Relaxed surfaces of Ti2CN (P4/mmm)

Miller indices refer to the conventional cell with roughly a = 3.0 Å, c = 4.3 Å. A slab's termination, or an adsorbate's site, needn't be the most stable one. Unless it was free, the lattice is the bulk crystal's, which may come from another functional.

A (001) slab with CO added as an adsorbate (9 C, 8 N, 1 O and 16 Ti atoms), relaxed in RPBE with the first 16 atoms held:
34
Lattice="6.1008 0 0 0 6.1008 0 0 0 21.1695" pbc="T T F"
N 1.525 1.525 6.061
N 4.576 1.525 6.061
N 1.525 4.576 6.061
N 4.576 4.576 6.061
Ti 0 0 6.221
Ti 3.05 0 6.221
Ti 0 3.05 6.221
Ti 3.05 3.05 6.221
C 0 0 8.256
C 3.05 0 8.256
Ti 1.525 1.525 8.256
Ti 4.576 1.525 8.256
C 0 3.05 8.256
C 3.05 3.05 8.256
Ti 1.525 4.576 8.256
Ti 4.576 4.576 8.256
Ti 0 0 10.292
Ti 3.05 3.05 10.347
Ti 3.05 0 10.391
N 1.518 1.519 10.443
N 4.582 1.519 10.443
Ti 0 3.05 10.391
N 1.518 4.582 10.443
N 4.582 4.582 10.443
Ti 1.571 1.571 12.446
Ti 4.53 1.571 12.446
Ti 1.571 4.53 12.446
Ti 4.53 4.53 12.446
C 3.051 0 12.58
C 0 3.05 12.58
C 3.051 3.05 12.608
C 0.001 -0.001 13.049
C 6.097 0.002 14.375
O 6.095 0.004 15.559

A (001) slab with CO added as an adsorbate (9 C, 8 N, 1 O and 16 Ti atoms), relaxed in RPBE with the first 16 atoms held:
34
Lattice="6.1008 0 0 0 6.1008 0 0 0 21.1695" pbc="T T F"
C 0 0 6.084
C 3.05 0 6.084
C 0 3.05 6.084
C 3.05 3.05 6.084
Ti 1.525 1.525 6.215
Ti 4.576 1.525 6.215
Ti 1.525 4.576 6.215
Ti 4.576 4.576 6.215
Ti 0 0 8.256
Ti 3.05 0 8.256
N 1.525 1.525 8.256
N 4.576 1.525 8.256
Ti 0 3.05 8.256
Ti 3.05 3.05 8.256
N 1.525 4.576 8.256
N 4.576 4.576 8.256
C 0 0 10.44
C 3.051 0 10.429
Ti 1.512 1.539 10.387
Ti 4.59 1.539 10.388
C 0 3.051 10.414
C 3.051 3.05 10.44
Ti 1.512 4.562 10.387
Ti 4.59 4.562 10.388
Ti 0 0.001 12.449
Ti 3.05 0 12.433
Ti 3.051 3.05 12.449
Ti 0.001 3.051 12.527
N 1.544 1.508 12.59
N 4.558 1.508 12.59
N 1.543 4.594 12.589
N 4.558 4.594 12.59
C 0.003 3.046 14.778
O 0.004 3.04 15.929

A (001) slab (8 C, 8 N and 16 Ti atoms), relaxed in RPBE with the first 16 atoms held:
32
Lattice="6.1008 0 0 0 6.1008 0 0 0 21.1695" pbc="T T F"
N 1.525 1.525 6.061
N 4.576 1.525 6.061
N 1.525 4.576 6.061
N 4.576 4.576 6.061
Ti 0 0 6.221
Ti 3.05 0 6.221
Ti 0 3.05 6.221
Ti 3.05 3.05 6.221
C 0 0 8.256
C 3.05 0 8.256
Ti 1.525 1.525 8.256
Ti 4.576 1.525 8.256
C 0 3.05 8.256
C 3.05 3.05 8.256
Ti 1.525 4.576 8.256
Ti 4.576 4.576 8.256
Ti 0 0 10.385
Ti 3.05 0 10.385
N 1.525 1.525 10.443
N 4.576 1.525 10.443
Ti 0 3.05 10.385
Ti 3.05 3.05 10.385
N 1.525 4.576 10.443
N 4.576 4.576 10.443
Ti 1.525 1.525 12.461
Ti 4.576 1.525 12.461
Ti 1.525 4.575 12.461
Ti 4.576 4.576 12.461
C 0 0 12.586
C 3.05 0 12.586
C 0 3.051 12.586
C 3.051 3.05 12.586

A (001) slab with OH added as an adsorbate (8 C, 1 H, 8 N, 1 O and 16 Ti atoms), relaxed in RPBE with the first 16 atoms held:
34
Lattice="6.1008 0 0 0 6.1008 0 0 0 21.1695" pbc="T T F"
C 0 0 6.084
C 3.05 0 6.084
C 0 3.05 6.084
C 3.05 3.05 6.084
Ti 1.525 1.525 6.215
Ti 4.576 1.525 6.215
Ti 1.525 4.576 6.215
Ti 4.576 4.576 6.215
Ti 0 0 8.256
Ti 3.05 0 8.256
N 1.525 1.525 8.256
N 4.576 1.525 8.256
Ti 0 3.05 8.256
Ti 3.05 3.05 8.256
N 1.525 4.576 8.256
N 4.576 4.576 8.256
C 0 0 10.447
C 3.051 0 10.442
Ti 1.511 1.51 10.394
Ti 4.594 1.507 10.397
C 0 3.05 10.442
C 3.051 3.049 10.425
Ti 1.509 4.592 10.389
Ti 4.59 4.59 10.394
Ti 3.05 3.051 12.427
Ti 0.001 3.052 12.457
Ti 3.049 6.1 12.457
N 1.548 1.547 12.567
N 4.558 1.543 12.588
N 1.538 4.562 12.582
N 4.554 4.553 12.567
Ti 0.006 6.095 12.76
O 0.009 6.092 14.653
H 5.553 0.547 15.215

A (001) slab with OH added as an adsorbate (8 C, 1 H, 8 N, 1 O and 16 Ti atoms), relaxed in RPBE with the first 16 atoms held:
34
Lattice="6.1008 0 0 0 6.1008 0 0 0 21.1695" pbc="T T F"
N 1.525 1.525 6.061
N 4.576 1.525 6.061
N 1.525 4.576 6.061
N 4.576 4.576 6.061
Ti 0 0 6.221
Ti 3.05 0 6.221
Ti 0 3.05 6.221
Ti 3.05 3.05 6.221
C 0 0 8.256
C 3.05 0 8.256
Ti 1.525 1.525 8.256
Ti 4.576 1.525 8.256
C 0 3.05 8.256
C 3.05 3.05 8.256
Ti 1.525 4.576 8.256
Ti 4.576 4.576 8.256
Ti 0.028 0.027 10.409
Ti 3.02 0.03 10.406
N 1.526 1.525 10.403
N 4.576 1.525 10.442
Ti 0.032 3.018 10.408
Ti 3.023 3.022 10.409
N 1.525 4.575 10.442
N 4.577 4.575 10.431
Ti 4.574 1.523 12.464
Ti 1.527 4.577 12.464
Ti 4.575 4.576 12.451
C 3.063 3.064 12.577
C 6.093 3.058 12.593
C 3.058 6.093 12.584
C 6.087 6.088 12.577
Ti 1.523 1.527 12.945
O 1.531 1.519 14.799
H 0.977 2.073 15.368
